Relaxed structures from a DFT study of an adlayer of (CH3)3CN on Si-terminated hexagonal MoSi2(10-11)

They can include metastable forms and reference structures, such as a clean host or a free molecule. Learned potentials proposed many of the starting structures, and made any amorphous part.

A slab (C20H45Mo30N5Si70), relaxed in rev-vdW-DF2 with the first 45 atoms held:
170
Lattice="13.8718 0 0 -5.2924 12.8226 0 0 0 25" pbc="T T F"
Si 7.802 1.327 6.018
Si 2.546 1.763 6
Si 3.97 3.891 6.018
Si -1.287 4.328 6
Si 0.137 6.456 6.018
Si 8.752 6.892 6
Si -3.696 9.02 6.018
Si 4.919 9.457 6
Si 6.343 11.585 6.018
Si 1.086 12.021 6
Si 11.927 1.24 6.596
Si 8.094 3.804 6.596
Si 4.261 6.369 6.596
Si 0.429 8.933 6.596
Si -3.404 11.498 6.596
Si 5.538 2.025 7.139
Mo 0.258 2.458 7.148
Si 1.705 4.59 7.139
Mo 10.297 5.023 7.148
Si -2.128 7.154 7.139
Mo 6.464 7.587 7.148
Si 7.911 9.719 7.139
Mo 2.631 10.152 7.148
Si 4.079 12.283 7.139
Mo -1.202 12.716 7.148
Mo 9.633 1.958 7.717
Mo 5.8 4.523 7.717
Mo 1.968 7.087 7.717
Mo -1.865 9.652 7.717
Mo 8.174 12.216 7.717
Mo 7.054 0.176 8.287
Si 1.803 0.589 8.296
Mo 3.221 2.74 8.287
Si 11.842 3.153 8.296
Mo -0.612 5.305 8.287
Si 8.009 5.718 8.296
Mo 9.427 7.869 8.287
Si 4.176 8.282 8.296
Mo 5.594 10.434 8.287
Si 0.343 10.847 8.296
Si 11.172 0.112 8.839
Si 7.34 2.676 8.839
Si 3.507 5.241 8.839
Si -0.326 7.805 8.839
Si -4.159 10.37 8.839
Si 4.686 0.882 9.42
Si 13.299 1.32 9.387
Si 0.845 3.433 9.416
Si 9.482 3.884 9.356
Si 10.909 6.001 9.428
Si 5.634 6.451 9.372
Si 7.059 8.566 9.409
Si 1.815 9.008 9.364
Si 3.236 11.121 9.421
Si -2.028 11.582 9.367
Si 8.804 0.777 10.046
Si -2.674 8.492 10.042
Si 4.986 3.354 10.065
Si 1.121 5.892 10.086
Si 7.342 11.024 10.084
Si 2.392 1.558 10.546
Mo 11.009 1.961 10.53
Mo 7.203 4.537 10.492
Si 8.622 6.684 10.545
Mo 3.342 7.09 10.527
Mo -0.464 9.663 10.48
Si 0.95 11.827 10.544
Mo -4.315 12.213 10.539
Si -1.42 4.139 10.562
Si 4.778 9.251 10.553
Mo 2.697 4.027 11.144
Mo 6.525 1.512 11.173
Mo -1.128 6.641 11.22
Mo 8.883 9.164 11.155
Mo 5.067 11.729 11.202
Mo 0.068 2.22 11.624
Mo 10.172 4.743 11.609
Mo 6.267 7.362 11.591
Mo 2.498 9.866 11.624
Mo -1.393 12.5 11.583
Si 12.605 0.104 11.802
Si 8.723 2.718 11.795
Si 4.956 5.204 11.805
Si 1.066 7.843 11.788
Si -2.723 10.344 11.803
Si 4.153 2.11 12.207
Si 0.334 4.659 12.29
Si 10.309 7.215 12.259
Si 6.543 9.799 12.254
Si 2.633 12.344 12.289
Si 2.52 5.947 12.725
Si 10.13 0.893 12.764
Si -1.189 8.765 12.842
Si 0.037 10.844 12.831
Si 8.771 11.108 12.801
Si 1.664 0.462 12.865
Si 11.704 2.96 12.862
Si 6.485 3.624 12.865
Si 7.717 5.715 12.876
Si 4.044 8.053 12.874
N 9.466 6.002 13.388
N 1.76 11.122 13.397
N 10.922 1.786 14.018
N 3.363 6.753 13.991
N -4.223 11.996 14.012
H -2.055 5.255 14.532
H 4.105 11.57 14.648
H 4.121 4.267 14.797
H -2.16 7.011 14.77
H 12.843 0.165 14.934
H 9.527 3.844 14.925
C 9.784 5.986 14.866
H 3.767 9.85 14.853
C 1.992 11.096 14.893
H 7.373 0.465 14.97
H 5.818 6.151 15.025
H 9.574 8.129 15.003
H 1.344 9.025 15.044
H -2.399 10.191 15.02
H -1.693 11.82 14.992
C 11.295 6.044 15.094
H 5.997 12.159 15.145
C 3.469 10.856 15.187
H 0.459 12.613 15.215
H 2.422 4.538 15.28
H 8.056 7.252 15.324
C 11.212 1.496 15.439
H -0.816 2.665 15.422
C 3.676 6.328 15.378
C -3.824 11.795 15.428
C 1.527 12.457 15.437
C 11.922 0.151 15.53
H 8.099 4.745 15.486
C 9.2 4.726 15.493
C 3.469 4.811 15.498
C 9.147 7.235 15.48
H 9.043 9.884 15.541
C 1.166 9.986 15.545
H 0.09 10.203 15.504
C -2.423 11.178 15.505
H 5.314 7.76 15.596
H 2.267 0.986 15.659
C 5.132 6.677 15.705
H 9.293 0.587 15.886
C 12.128 2.584 16.012
H 11.633 3.561 16.014
C 1.519 0.333 16.141
H 0.554 0.851 16.119
H 1.694 6.873 16.107
C 9.077 10.824 16.107
H 9.329 2.327 16.226
H -2.361 5.931 16.168
H 8.059 11.214 16.169
C 9.917 1.405 16.26
H 3.665 10.95 16.266
C 2.75 7.036 16.373
H 2.944 8.115 16.384
H 3.7 4.477 16.521
H 9.534 4.634 16.538
H 1.667 12.51 16.527
H 9.349 7.285 16.561
H 1.451 9.893 16.605
H -2.12 11.063 16.558
H 6.874 12.752 16.58
H 5.365 6.391 16.743
H 12.399 2.337 17.05
H 9.425 10.591 17.125
H 1.82 0.196 17.191
H 10.161 1.186 17.312
H 2.918 6.647 17.39

A slab (C20H45Mo30N5Si70), relaxed in rev-vdW-DF2 with the first 45 atoms held:
170
Lattice="13.8718 0 0 -5.2924 12.8226 0 0 0 25" pbc="T T F"
Si 7.802 1.327 6.018
Si 2.546 1.763 6
Si 3.97 3.891 6.018
Si -1.287 4.328 6
Si 0.137 6.456 6.018
Si 8.752 6.892 6
Si -3.696 9.02 6.018
Si 4.919 9.457 6
Si 6.343 11.585 6.018
Si 1.086 12.021 6
Si 11.927 1.24 6.596
Si 8.094 3.804 6.596
Si 4.261 6.369 6.596
Si 0.429 8.933 6.596
Si -3.404 11.498 6.596
Si 5.538 2.025 7.139
Mo 0.258 2.458 7.148
Si 1.705 4.59 7.139
Mo 10.297 5.023 7.148
Si -2.128 7.154 7.139
Mo 6.464 7.587 7.148
Si 7.911 9.719 7.139
Mo 2.631 10.152 7.148
Si 4.079 12.283 7.139
Mo -1.202 12.716 7.148
Mo 9.633 1.958 7.717
Mo 5.8 4.523 7.717
Mo 1.968 7.087 7.717
Mo -1.865 9.652 7.717
Mo 8.174 12.216 7.717
Mo 7.054 0.176 8.287
Si 1.803 0.589 8.296
Mo 3.221 2.74 8.287
Si 11.842 3.153 8.296
Mo -0.612 5.305 8.287
Si 8.009 5.718 8.296
Mo 9.427 7.869 8.287
Si 4.176 8.282 8.296
Mo 5.594 10.434 8.287
Si 0.343 10.847 8.296
Si 11.172 0.112 8.839
Si 7.34 2.676 8.839
Si 3.507 5.241 8.839
Si -0.326 7.805 8.839
Si -4.159 10.37 8.839
Si 4.679 0.875 9.415
Si 13.306 1.327 9.377
Si 0.859 3.43 9.427
Si 9.476 3.888 9.385
Si 10.892 5.99 9.412
Si 5.637 6.45 9.366
Si 7.073 8.558 9.427
Si 1.806 9.024 9.374
Si 3.22 11.131 9.412
Si -2.02 11.586 9.364
Si 7.36 11.045 10.028
Si 8.812 0.764 10.059
Si 4.95 3.323 10.062
Si 1.145 5.875 10.106
Si -2.701 8.452 10.08
Mo 11.02 1.955 10.539
Mo 7.174 4.53 10.533
Mo 3.328 7.107 10.504
Mo -0.487 9.659 10.521
Si 0.951 11.828 10.546
Mo -4.314 12.218 10.46
Si 2.403 1.569 10.585
Si -1.427 4.114 10.575
Si 8.622 6.694 10.574
Si 4.787 9.232 10.569
Mo 6.556 1.474 11.14
Mo 5.061 11.722 11.114
Mo 2.691 4.028 11.2
Mo -1.116 6.603 11.165
Mo 8.925 9.193 11.196
Mo 0.072 2.226 11.596
Mo 10.12 4.777 11.63
Mo 6.343 7.321 11.62
Mo 2.44 9.951 11.62
Mo -1.377 12.492 11.606
Si 1.07 7.856 11.684
Si -2.786 10.448 11.746
Si 12.609 0.09 11.792
Si 8.768 2.679 11.772
Si 4.974 5.226 11.791
Si 6.535 9.822 12.244
Si 2.738 12.384 12.248
Si 4.228 2.089 12.266
Si 0.402 4.699 12.267
Si 10.387 7.225 12.281
Si -1.277 8.548 12.731
Si 1.693 0.391 12.794
Si 10.195 0.829 12.764
Si 6.305 3.408 12.76
Si 3.051 6.238 12.848
Si 0.147 10.737 12.849
Si 8.81 11.29 12.822
Si 11.719 2.964 12.901
Si 7.881 5.492 12.88
Si 3.944 8.443 13.016
N 1.782 5.149 13.425
N 5.735 8.639 13.426
N 11.035 1.674 14.018
N 7.107 4.289 14.012
N -0.62 9.528 13.979
H 1.152 2.712 14.485
H 8.099 7.648 14.46
H 8.194 9.412 14.65
H 2.866 3.008 14.828
H -0.553 4.677 14.766
H 8.787 2.433 14.914
C 1.631 4.794 14.895
C 6.174 8.592 14.879
H 7.512 12.582 14.939
H -0.342 1.367 15.047
H 5.722 6.484 14.969
C 7.694 8.505 15.019
H 7.136 1.782 15.059
C 1.841 3.297 15.108
H 0.081 6.296 15.127
H 6.183 10.748 15.064
C 0.224 5.224 15.324
H -2.138 11.326 15.325
H 4.9 12.353 15.251
C 11.38 1.343 15.424
C 7.297 3.922 15.43
H 3.671 5.336 15.398
H -2.837 8.916 15.429
C -0.778 9.622 15.441
H 4.602 10.004 15.432
C 12.774 0.708 15.493
C 7.854 2.503 15.488
H 9.232 4.917 15.537
C 5.694 9.886 15.537
H -0.428 11.78 15.503
H 2.486 6.652 15.644
C 5.527 7.394 15.554
H 4.44 7.535 15.634
H -1.63 7.611 15.585
H 5.226 3.283 15.652
C 2.649 5.567 15.725
H 0.879 8.261 15.83
H 1.348 9.974 15.763
C -1.193 11.052 15.819
H 12.154 3.319 15.906
C -1.872 8.643 15.885
C 10.361 0.337 15.977
C 8.275 4.903 16.082
H 7.867 5.922 16.082
H 7.95 8.392 16.085
C 0.565 9.278 16.104
H 9.395 0.799 16.195
H 1.675 3.037 16.166
H 10.416 3.133 16.236
C 5.956 3.918 16.181
C 11.385 2.622 16.269
H 5.536 4.923 16.282
H 0.077 5.037 16.4
H 13.051 0.509 16.541
H 8.041 2.216 16.534
H 5.929 7.268 16.571
H 5.944 9.895 16.609
H 2.558 5.282 16.786
H -1.32 11.137 16.909
H 5.451 12.706 16.904
H -1.986 8.663 16.979
H 8.47 4.612 17.126
H 6.095 3.503 17.191
H 0.491 9.342 17.201
H 11.618 2.379 17.318

A slab (C24H54Mo30N6Si70), relaxed in rev-vdW-DF2 with the first 45 atoms held:
184
Lattice="13.8718 0 0 -5.2924 12.8226 0 0 0 25" pbc="T T F"
Si 7.802 1.327 6.018
Si 2.546 1.763 6
Si 3.97 3.891 6.018
Si -1.287 4.328 6
Si 0.137 6.456 6.018
Si 8.752 6.892 6
Si -3.696 9.02 6.018
Si 4.919 9.457 6
Si 6.343 11.585 6.018
Si 1.086 12.021 6
Si 11.927 1.24 6.596
Si 8.094 3.804 6.596
Si 4.261 6.369 6.596
Si 0.429 8.933 6.596
Si -3.404 11.498 6.596
Si 5.538 2.025 7.139
Mo 0.258 2.458 7.148
Si 1.705 4.59 7.139
Mo 10.297 5.023 7.148
Si -2.128 7.154 7.139
Mo 6.464 7.587 7.148
Si 7.911 9.719 7.139
Mo 2.631 10.152 7.148
Si 4.079 12.283 7.139
Mo -1.202 12.716 7.148
Mo 9.633 1.958 7.717
Mo 5.8 4.523 7.717
Mo 1.968 7.087 7.717
Mo -1.865 9.652 7.717
Mo 8.174 12.216 7.717
Mo 7.054 0.176 8.287
Si 1.803 0.589 8.296
Mo 3.221 2.74 8.287
Si 11.842 3.153 8.296
Mo -0.612 5.305 8.287
Si 8.009 5.718 8.296
Mo 9.427 7.869 8.287
Si 4.176 8.282 8.296
Mo 5.594 10.434 8.287
Si 0.343 10.847 8.296
Si 11.172 0.112 8.839
Si 7.34 2.676 8.839
Si 3.507 5.241 8.839
Si -0.326 7.805 8.839
Si -4.159 10.37 8.839
Si 4.699 0.858 9.422
Si 13.313 1.33 9.367
Si 0.858 3.441 9.421
Si 9.468 3.896 9.377
Si 10.876 6.007 9.415
Si 5.653 6.457 9.365
Si 7.066 8.57 9.421
Si 1.809 9.02 9.361
Si 3.236 11.119 9.405
Si -2.031 11.57 9.372
Si 4.969 3.337 10.046
Si 1.151 5.917 10.034
Si 8.822 0.779 10.055
Si -2.709 8.467 10.062
Si 7.358 11.01 10.098
Mo 3.356 7.095 10.445
Si -1.438 4.125 10.543
Mo 7.173 4.523 10.53
Mo -0.474 9.645 10.537
Si 0.956 11.818 10.546
Mo -4.325 12.248 10.498
Si 2.418 1.552 10.58
Mo 11.047 1.984 10.569
Si 8.602 6.705 10.558
Si 4.781 9.253 10.57
Mo -1.144 6.604 11.122
Mo 6.555 1.477 11.199
Mo 2.668 4.065 11.17
Mo 8.908 9.168 11.205
Mo 5.105 11.74 11.187
Mo 10.085 4.803 11.626
Mo 6.282 7.374 11.585
Mo 2.467 9.902 11.586
Mo -1.312 12.435 11.617
Si 12.606 0.147 11.688
Mo 0.117 2.212 11.651
Si 8.722 2.718 11.735
Si 4.869 5.304 11.751
Si 1.109 7.777 11.777
Si -2.614 10.274 11.87
Si 0.221 4.682 12.247
Si 10.409 7.214 12.226
Si 2.73 12.338 12.2
Si 4.15 2.117 12.311
Si 6.614 9.836 12.271
Si 10.326 0.856 12.7
Si 6.279 3.553 12.791
Si 2.604 6.161 12.767
Si 4.065 8.092 12.787
Si -1.276 8.484 12.839
Si 0.28 10.599 12.842
Si -4.542 11.306 12.805
Si 7.844 5.602 12.87
Si 1.624 0.662 12.989
Si 11.416 3.185 13.078
N -0.634 3.506 13.429
N 8.06 10.207 13.37
N 3.39 0.864 13.468
N -0.361 9.383 14.033
N 10.757 1.79 14.098
N 7.093 4.43 14.072
H 0.479 12.549 14.346
H 1.902 3.525 14.409
H 5.862 1.477 14.52
H 8.435 0.36 14.62
H 9.216 8.004 14.563
H 6.575 8.225 14.628
H 8.122 2.119 14.669
H 5.329 6.422 14.71
H 1.311 5.162 14.76
H 0.539 7.011 14.832
C 8.052 9.822 14.842
C 5.396 0.575 14.936
C 3.877 0.659 14.892
C -0.223 3.612 14.886
H 1.949 8.083 14.914
H -3.685 9.454 14.891
H -1.819 11.336 14.86
C 1.212 4.104 15.036
H 4.521 4.882 15.038
H -0.957 5.643 15.003
H 5.878 9.81 15.022
C 8.593 1.283 15.204
H 0.45 1.578 15.174
C 9.252 8.934 15.151
C 6.735 9.14 15.21
H 3.775 2.799 15.325
H 7.816 6.703 15.332
H 7.456 11.864 15.264
C 10.084 1.539 15.433
H 12.59 1.771 15.357
H 11.673 4.457 15.385
C 6.669 4.86 15.443
C 5.308 5.566 15.398
C 0.996 7.831 15.399
C 0.06 9.04 15.418
H 1.688 10.486 15.427
H 5.3 12.245 15.396
C -1.134 4.684 15.509
C -2.034 12.219 15.479
C -0.327 2.251 15.569
H -4.705 11.536 15.604
H -3.12 12.341 15.56
C 8.155 11.118 15.655
C 3.439 1.845 15.755
H -1.741 7.866 15.791
H 2.35 1.87 15.857
H 9.852 3.642 15.923
H 5.729 0.466 15.979
H 5.913 2.896 16.021
H 8.716 5.341 16.03
C 7.729 5.825 15.981
C 10.645 0.273 16.095
H 1.522 4.017 16.09
C 0.829 10.201 16.057
H 8.086 1.138 16.169
H 9.283 8.679 16.222
H 0.196 11.079 16.21
C -1.185 8.7 16.25
H 6.739 8.885 16.281
H -1.862 9.561 16.326
H 11.68 0.396 16.432
C 10.221 2.72 16.392
C 6.57 3.679 16.41
H 5.02 5.925 16.399
H 1.202 7.478 16.424
H -1.645 12.054 16.495
H 7.553 3.244 16.613
H -0.924 4.808 16.584
H -0.187 2.349 16.658
H 11.254 2.869 16.723
H 7.917 10.925 16.713
H 3.871 1.751 16.764
H 10.033 0.021 16.976
H 7.456 6.172 16.99
H 1.219 9.884 17.036
H 9.613 2.526 17.288
H -0.893 8.394 17.267
H 6.148 4.029 17.365

A slab (C24H54Mo30N6Si70), relaxed in rev-vdW-DF2 with the first 45 atoms held:
184
Lattice="13.8718 0 0 -5.2924 12.8226 0 0 0 25" pbc="T T F"
Si 7.802 1.327 6.018
Si 2.546 1.763 6
Si 3.97 3.891 6.018
Si -1.287 4.328 6
Si 0.137 6.456 6.018
Si 8.752 6.892 6
Si -3.696 9.02 6.018
Si 4.919 9.457 6
Si 6.343 11.585 6.018
Si 1.086 12.021 6
Si 11.927 1.24 6.596
Si 8.094 3.804 6.596
Si 4.261 6.369 6.596
Si 0.429 8.933 6.596
Si -3.404 11.498 6.596
Si 5.538 2.025 7.139
Mo 0.258 2.458 7.148
Si 1.705 4.59 7.139
Mo 10.297 5.023 7.148
Si -2.128 7.154 7.139
Mo 6.464 7.587 7.148
Si 7.911 9.719 7.139
Mo 2.631 10.152 7.148
Si 4.079 12.283 7.139
Mo -1.202 12.716 7.148
Mo 9.633 1.958 7.717
Mo 5.8 4.523 7.717
Mo 1.968 7.087 7.717
Mo -1.865 9.652 7.717
Mo 8.174 12.216 7.717
Mo 7.054 0.176 8.287
Si 1.803 0.589 8.296
Mo 3.221 2.74 8.287
Si 11.842 3.153 8.296
Mo -0.612 5.305 8.287
Si 8.009 5.718 8.296
Mo 9.427 7.869 8.287
Si 4.176 8.282 8.296
Mo 5.594 10.434 8.287
Si 0.343 10.847 8.296
Si 11.172 0.112 8.839
Si 7.34 2.676 8.839
Si 3.507 5.241 8.839
Si -0.326 7.805 8.839
Si -4.159 10.37 8.839
Si 1.817 9.022 9.349
Si 4.674 0.864 9.404
Si 13.309 1.324 9.387
Si 0.844 3.438 9.422
Si 9.478 3.888 9.376
Si 10.897 5.995 9.415
Si 5.631 6.453 9.354
Si 7.068 8.559 9.421
Si 3.241 11.131 9.42
Si -2.038 11.576 9.366
Si 4.97 3.312 10.044
Si 8.826 0.775 10.05
Si 1.136 5.889 10.122
Si -2.69 8.473 10.074
Si 7.346 11.036 10.055
Si 2.403 1.561 10.547
Mo 11.032 1.962 10.54
Mo 7.177 4.526 10.531
Mo 3.331 7.115 10.501
Mo -0.468 9.67 10.469
Si 0.943 11.811 10.532
Mo -4.323 12.214 10.532
Si -1.397 4.146 10.592
Si 8.615 6.68 10.565
Si 4.792 9.248 10.563
Mo 6.538 1.466 11.113
Mo 2.713 4.022 11.108
Mo -1.132 6.644 11.167
Mo 8.888 9.162 11.182
Mo 5.055 11.745 11.197
Mo 0.083 2.238 11.605
Mo 10.117 4.777 11.616
Mo 6.329 7.306 11.609
Mo 2.489 9.89 11.623
Mo -1.409 12.492 11.578
Si 1.033 7.881 11.685
Si 12.606 0.126 11.8
Si 8.769 2.665 11.801
Si 4.951 5.214 11.776
Si -2.719 10.335 11.792
Si 4.193 2.08 12.24
Si 10.365 7.234 12.228
Si 0.499 4.695 12.311
Si 6.507 9.813 12.292
Si 2.591 12.35 12.294
Si 6.298 3.37 12.72
Si 10.212 0.905 12.837
Si 11.724 3.026 12.837
Si -1.165 8.701 12.819
Si -0.034 10.824 12.836
Si 8.747 11.139 12.796
Si 1.673 0.441 12.859
Si 7.879 5.445 12.876
Si 2.99 6.154 12.87
Si 4 8.302 12.95
N 5.762 8.561 13.444
N 1.674 11.125 13.4
N 1.584 5.428 13.622
N 11.042 1.846 14.049
N 7.063 4.245 13.997
N -4.247 11.991 14.031
H 8.071 7.343 14.446
H 8.274 9.091 14.524
H 1.457 2.987 14.63
H -0.735 4.75 14.731
H 3.977 11.303 14.661
H -2.054 10.541 14.756
H 13.396 0.895 14.891
H 7.126 1.741 14.918
H 8.768 2.418 14.933
H 5.671 6.332 14.925
C 6.226 8.423 14.882
C 1.837 11.08 14.903
H -0.438 2.655 14.961
C 7.738 8.248 14.976
H 2.611 9.057 15.013
H 3.112 12.806 15.044
H 5.873 0.046 15.063
C 1.396 5.133 15.072
H 0.841 9.157 15.146
H -3.49 9.555 15.084
H 6.195 10.588 15.124
H 3.23 0.223 15.249
H 2.986 3.673 15.189
C 1.896 3.705 15.335
H -0.361 6.394 15.276
C 3.158 11.729 15.255
C 7.797 2.435 15.445
C 7.187 3.837 15.413
C -0.087 5.334 15.403
C 1.784 9.65 15.431
C -2.915 10.43 15.427
C -3.774 11.699 15.415
C 11.51 1.82 15.459
C 13.033 1.765 15.453
H 5.174 3.01 15.506
C 5.521 7.242 15.523
H -0.257 11.359 15.497
H 11.244 3.992 15.569
H 4.446 7.447 15.594
C 5.822 9.689 15.637
C 0.702 11.892 15.555
H 9.027 4.973 15.656
H 1.969 7.128 15.737
H 4.731 9.752 15.711
H 5.89 12.507 15.666
H 3.283 5.914 15.793
C 2.361 0.061 15.906
H 1.768 0.985 15.929
C 2.21 6.079 15.948
H 8.034 8.173 16.034
H 8.3 10.639 16.022
C 5.794 3.737 16.058
H 5.268 4.698 16.067
C 10.963 0.613 16.209
C 11.087 3.103 16.198
C 8.064 4.836 16.17
H 7.574 5.811 16.243
H 3.384 11.599 16.324
H 9.881 0.697 16.355
H 1.67 3.391 16.367
H -0.298 5.03 16.439
H -2.547 10.223 16.445
C 8.919 11.472 16.371
H -0.451 1.737 16.484
H 7.917 2.075 16.481
H 10.035 3.072 16.49
H 5.899 7.08 16.544
H 1.865 9.652 16.53
H 8.287 12.358 16.47
H 0.929 12.06 16.621
H 6.231 9.677 16.659
H -2.562 12.686 16.924
H 1.99 5.877 17.008
H 11.689 3.219 17.113
H 5.883 3.381 17.098
H 11.433 0.549 17.204
H 8.262 4.476 17.191
H -4.568 11.209 17.37

A slab (C24H54Mo30N6Si70), relaxed in rev-vdW-DF2 with the first 45 atoms held:
184
Lattice="13.8718 0 0 -5.2924 12.8226 0 0 0 25" pbc="T T F"
Si 7.802 1.327 6.018
Si 2.546 1.763 6
Si 3.97 3.891 6.018
Si -1.287 4.328 6
Si 0.137 6.456 6.018
Si 8.752 6.892 6
Si -3.696 9.02 6.018
Si 4.919 9.457 6
Si 6.343 11.585 6.018
Si 1.086 12.021 6
Si 11.927 1.24 6.596
Si 8.094 3.804 6.596
Si 4.261 6.369 6.596
Si 0.429 8.933 6.596
Si -3.404 11.498 6.596
Si 5.538 2.025 7.139
Mo 0.258 2.458 7.148
Si 1.705 4.59 7.139
Mo 10.297 5.023 7.148
Si -2.128 7.154 7.139
Mo 6.464 7.587 7.148
Si 7.911 9.719 7.139
Mo 2.631 10.152 7.148
Si 4.079 12.283 7.139
Mo -1.202 12.716 7.148
Mo 9.633 1.958 7.717
Mo 5.8 4.523 7.717
Mo 1.968 7.087 7.717
Mo -1.865 9.652 7.717
Mo 8.174 12.216 7.717
Mo 7.054 0.176 8.287
Si 1.803 0.589 8.296
Mo 3.221 2.74 8.287
Si 11.842 3.153 8.296
Mo -0.612 5.305 8.287
Si 8.009 5.718 8.296
Mo 9.427 7.869 8.287
Si 4.176 8.282 8.296
Mo 5.594 10.434 8.287
Si 0.343 10.847 8.296
Si 11.172 0.112 8.839
Si 7.34 2.676 8.839
Si 3.507 5.241 8.839
Si -0.326 7.805 8.839
Si -4.159 10.37 8.839
Si 4.703 0.857 9.413
Si 13.304 1.326 9.361
Si 0.86 3.443 9.418
Si 9.463 3.89 9.362
Si 10.879 6.004 9.401
Si 5.645 6.456 9.367
Si 7.058 8.573 9.421
Si 1.81 9.02 9.371
Si 3.25 11.114 9.423
Si -2.027 11.576 9.372
Si 1.151 5.918 10.031
Si -2.708 8.463 10.044
Si 8.809 0.739 10.127
Si 4.971 3.339 10.056
Si 7.329 11.008 10.121
Mo 11.012 1.968 10.507
Si -1.432 4.124 10.548
Mo 7.18 4.519 10.525
Si 8.602 6.711 10.534
Mo 3.351 7.085 10.461
Mo -0.485 9.659 10.536
Mo -4.337 12.245 10.506
Si 2.419 1.562 10.562
Si 4.777 9.255 10.597
Si 0.959 11.809 10.561
Mo -1.14 6.609 11.104
Mo 6.538 1.471 11.198
Mo 2.686 4.071 11.168
Mo 8.907 9.162 11.202
Mo 5.092 11.722 11.26
Mo 0.111 2.238 11.619
Mo 10.093 4.816 11.587
Mo 6.283 7.354 11.589
Mo 2.45 9.902 11.589
Mo -1.319 12.444 11.621
Si 12.632 0.135 11.741
Si 8.729 2.715 11.702
Si 4.882 5.289 11.788
Si 1.12 7.77 11.794
Si -2.653 10.312 11.824
Si 10.417 7.214 12.204
Si 4.133 2.12 12.295
Si 0.281 4.71 12.263
Si 6.644 9.776 12.307
Si 2.741 12.366 12.3
Si 10.677 1.092 12.842
Si 6.378 3.463 12.784
Si 7.859 5.607 12.813
Si 2.598 6.135 12.817
Si 4.072 8.05 12.793
Si -1.302 8.499 12.768
Si -4.575 11.315 12.833
Si 1.597 0.674 12.923
Si 11.529 3.291 12.947
Si 0.267 10.583 12.864
N -0.612 3.555 13.446
N 8.122 10.105 13.403
N 4.172 12.758 13.419
N 3.32 0.909 13.461
N 7.213 4.386 13.996
N -0.448 9.347 14.026
H 5.807 1.082 14.458
H 7.319 7.725 14.52
H 9.781 8.12 14.535
H 3.877 10.207 14.458
H 5.563 10.734 14.48
H 0.009 12.228 14.639
H 1.744 4.004 14.674
H -0.591 6.851 14.85
H 1.769 7.934 14.835
H -3.418 9.741 14.819
C 3.706 0.811 14.922
C -0.365 3.543 14.946
C 8.261 9.643 14.852
H 2.066 11.796 14.888
C 4.166 12.311 14.877
C 5.159 0.416 15.042
H 0.671 1.64 15.03
H 4.01 2.973 15.025
H 0.742 5.42 15.036
C 4.592 10.86 14.975
H 6.194 8.941 15.125
C 9.646 9.051 15.108
H -2.388 11.631 15.115
H 12.79 1.515 15.151
H -1.865 5.131 15.19
C 7.226 8.581 15.201
H 7.703 0.667 15.329
C 0.888 4.355 15.263
H 5.873 6.309 15.313
H 11.428 0.281 15.376
H 8.577 6.252 15.403
C -0.115 8.891 15.4
H 1.942 9.611 15.383
C 2.757 12.457 15.428
C -0.219 2.116 15.458
C 7.18 4.559 15.461
C 3.505 2.174 15.591
H 11.424 3.506 15.626
H 9.344 4.669 15.63
H 5.019 4.792 15.62
C -0.846 7.57 15.642
H -1.938 7.71 15.634
C 1.394 8.674 15.555
H 7.105 11.332 15.619
H 8.857 11.621 15.556
C -2.438 12.593 15.643
H 1.805 0.084 15.713
C 10.387 0.37 15.711
H 10.094 1.431 15.653
H 2.445 2.422 15.661
C -1.576 4.18 15.656
C 8.085 10.867 15.762
H 6.274 2.621 15.852
H 8.06 2.626 15.867
C 8.467 5.277 15.896
C 5.929 5.36 15.863
H 4.675 10.545 16.028
H 5.469 0.434 16.097
C 7.161 3.194 16.145
H 7.395 8.242 16.235
H 9.752 8.819 16.18
H 1.138 4.272 16.333
H -0.082 10.868 16.334
H -1.661 10.041 16.426
C -0.574 9.895 16.463
H 2.734 12.177 16.495
H -0.141 2.103 16.558
H 3.917 2.158 16.612
H -0.56 7.134 16.612
H 1.624 8.321 16.574
H -1.333 4.366 16.715
H -2.059 12.455 16.667
H 10.343 0.055 16.766
H 8.173 10.562 16.817
H 5.928 5.574 16.944
H 8.462 5.444 16.985
H 7.146 3.309 17.241
H -0.312 9.514 17.463
